Relaxed crystal structures

Sc3TeSe3 (I4132), relaxed in r2SCAN:
{"group": "I4_132", "cell": {"a": 11.178}, "sites": [["Sc", "24g", 0.125, 0.1386, 0.3886], ["Se", "24h", 0.125, 0.3704, 0.8796], ["Te", "8a", 0.125, 0.125, 0.125]]}

Y3TeSe3 (I4132), relaxed in r2SCAN:
{"group": "I4_132", "cell": {"a": 11.804}, "sites": [["Y", "24g", 0.125, 0.1372, 0.3872], ["Se", "24h", 0.125, 0.3697, 0.8803], ["Te", "8a", 0.125, 0.125, 0.125]]}

Y3Se3S (I4132), relaxed in r2SCAN:
{"group": "I4_132", "cell": {"a": 11.365}, "sites": [["Y", "24g", 0.125, 0.1267, 0.3767], ["Se", "24h", 0.125, 0.3743, 0.8757], ["S", "8a", 0.125, 0.125, 0.125]]}

Y3Te3S (I4132), relaxed in r2SCAN:
{"group": "I4_132", "cell": {"a": 11.877}, "sites": [["Y", "24g", 0.125, 0.1189, 0.3689], ["Te", "24h", 0.125, 0.3795, 0.8705], ["S", "8a", 0.125, 0.125, 0.125]]}
